Relaxed structures from a DFT study of NH3 adsorbed on a free monolayer of h-BN

They can include metastable forms and reference structures, such as a clean host or a free molecule. Learned potentials proposed many of the starting structures, and made any amorphous part.

A slab (B25H3N26), relaxed in r2SCAN+rVV10 with the first atom held:
54
Lattice="12.5026 0 0 -6.2513 10.8276 0 0 0 17" pbc="T T F"
B 0 1.444 5.028
N 1.249 0.723 5.017
N 3.749 0.722 5.036
N 6.25 0.722 5.047
N 8.751 0.722 5.05
N 11.251 0.722 5.046
B 2.499 1.443 5.025
B 4.999 1.444 5.042
B 7.5 1.444 5.049
B 10 1.444 5.048
N -0.001 2.888 5.037
N 2.499 2.888 5.036
N 5 2.888 5.044
N 7.5 2.888 5.05
N 10.001 2.888 5.049
B -1.252 3.61 5.044
B 1.249 3.61 5.036
B 3.75 3.61 5.04
B 6.25 3.61 5.046
B 8.75 3.61 5.048
N -1.252 5.053 5.045
N 1.249 5.053 5.041
N 3.749 5.053 5.042
N 6.25 5.053 5.044
N 8.75 5.053 5.046
B -2.502 5.776 5.044
B -0.002 5.776 5.043
B 2.499 5.775 5.042
B 5 5.776 5.042
B 7.5 5.777 5.042
N -2.502 7.219 5.039
N -0.002 7.219 5.043
N 2.499 7.219 5.042
N 5 7.219 5.037
N 7.5 7.219 5.034
B -3.753 7.942 5.032
B -1.253 7.941 5.041
B 1.249 7.94 5.044
B 3.75 7.94 5.039
B 6.251 7.942 5.031
N -3.752 9.384 5.015
N -1.252 9.384 5.04
N 1.249 9.384 5.046
N 3.749 9.384 5.039
N 6.249 9.384 5.015
B -5.002 10.104 5.03
B -2.504 10.105 5.031
B -0.002 10.106 5.044
B 2.499 10.106 5.045
B 5.001 10.104 5.03
H 0.116 0.122 7.764
H 1.65 0.615 7.942
N -5.221 10.654 8.089
H -5.298 10.528 9.091

A slab (B25H3N26), relaxed in r2SCAN+rVV10 with the first atom held:
54
Lattice="12.5026 0 0 -6.2513 10.8276 0 0 0 17" pbc="T T F"
B 0 1.444 5.028
N 1.251 0.724 5.032
N 3.751 0.724 5.05
N 8.752 0.724 5.043
N 11.252 0.723 5.013
B 2.5 1.444 5.041
B 10.004 1.443 5.032
N 0.001 2.89 5.013
N 2.501 2.889 5.041
N 10.003 2.889 5.045
B -1.248 3.611 5.026
B 1.251 3.61 5.027
N -1.25 5.055 5.039
N 1.251 5.055 5.042
B -2.5 5.777 5.05
B 0.001 5.777 5.041
B 2.501 5.777 5.049
N 0.001 7.22 5.049
N 3.751 9.386 5.043
N 6.252 9.386 5.043
B -5.001 10.108 5.044
B 2.502 10.107 5.045
B 5.002 10.108 5.035
N 6.252 0.724 5.054
B 5.001 1.445 5.053
B 7.502 1.445 5.051
N 5.001 2.889 5.055
N 7.502 2.889 5.055
B 3.751 3.611 5.05
B 6.252 3.611 5.057
B 8.752 3.611 5.052
N 3.751 5.055 5.053
N 6.252 5.055 5.059
N 8.753 5.055 5.055
B 5.002 5.777 5.056
B 7.502 5.777 5.058
N -2.5 7.22 5.054
N 2.501 7.22 5.052
N 5.002 7.22 5.054
N 7.502 7.22 5.056
B -3.751 7.943 5.055
B -1.25 7.942 5.052
B 1.251 7.942 5.05
B 3.752 7.943 5.051
B 6.252 7.943 5.052
N -3.75 9.386 5.051
N -1.25 9.386 5.054
N 1.251 9.386 5.05
B -2.501 10.108 5.052
B 0 10.107 5.052
H -1.487 2.592 7.71
H 0.066 3.007 7.911
N -0.624 2.308 8.161
H -0.777 2.396 9.159

A slab (B25H3N26), relaxed in r2SCAN+rVV10 with the first atom held:
54
Lattice="12.5026 0 0 -6.2513 10.8276 0 0 0 17" pbc="T T F"
B 0 1.444 5.028
N 1.25 0.722 5.029
N 3.751 0.722 5.041
N 11.253 0.722 5.034
B 2.502 1.444 5.038
B 10.002 1.444 5.046
N 0 2.887 5.04
N 2.501 2.887 5.048
N 10.002 2.888 5.05
B -1.25 3.61 5.048
B 1.251 3.61 5.047
N 7.502 7.219 5.045
B -3.751 7.941 5.043
B 6.253 7.94 5.045
N -3.75 9.384 5.02
N -1.25 9.384 5.05
N 6.251 9.384 5.029
B -4.999 10.103 5.028
B -2.502 10.105 5.04
B 5.002 10.106 5.034
N 6.251 0.722 5.055
N 8.752 0.722 5.053
B 5.001 1.444 5.052
B 7.501 1.444 5.056
N 5.001 2.888 5.056
N 7.502 2.888 5.057
B 3.751 3.609 5.055
B 6.251 3.61 5.058
B 8.752 3.61 5.055
N -1.25 5.053 5.055
N 1.25 5.053 5.055
N 3.751 5.053 5.059
N 6.251 5.053 5.058
N 8.752 5.053 5.055
B -2.501 5.776 5.055
B 0 5.775 5.056
B 2.501 5.775 5.058
B 5.002 5.775 5.059
B 7.502 5.776 5.055
N -2.5 7.219 5.051
N 0 7.219 5.057
N 2.501 7.219 5.059
N 5.001 7.219 5.056
B -1.251 7.941 5.053
B 1.25 7.94 5.058
B 3.751 7.94 5.055
N 1.25 9.384 5.058
N 3.751 9.384 5.051
B -0.001 10.106 5.055
B 2.5 10.106 5.054
H 0.858 0.364 7.643
H 6.148 9.91 7.893
N -5.484 10.339 8.183
H -5.608 10.617 9.149
